Relaxed structures from a DFT study of a free-standing 1.05 nm thick (110) film of RhAl (Pm-3m); 5 atomic layers

They can include metastable forms, forms that only their symmetry keeps from distorting, and reference structures, such as a clean host or a free molecule. Many lattices were held, and may come from another functional.

A film (5 Al and 5 Rh atoms), relaxed in PBEsol:
10
Lattice="2.9774 0 0 0 4.2107 0 0 0 23.4" pbc="T T F"
Al 1.489 2.105 7.416
Rh 0 0 7.594
Al 1.489 0 9.583
Rh 0 2.105 9.631
Rh 0 0 11.7
Al 1.489 2.105 11.7
Al 1.489 0 13.817
Rh 0 2.105 13.769
Rh 0 0 15.806
Al 1.489 2.105 15.984

A film (5 Al and 5 Rh atoms), relaxed in r2SCAN:
10
Lattice="2.9774 0 0 0 4.2107 0 0 0 23.4" pbc="T T F"
Al 1.489 2.105 7.427
Rh 0 0 7.581
Al 1.489 0 9.576
Rh 0 2.105 9.63
Rh 0 0 11.7
Al 1.489 2.105 11.7
Al 1.489 0 13.824
Rh 0 2.105 13.77
Rh 0 0 15.819
Al 1.489 2.105 15.973
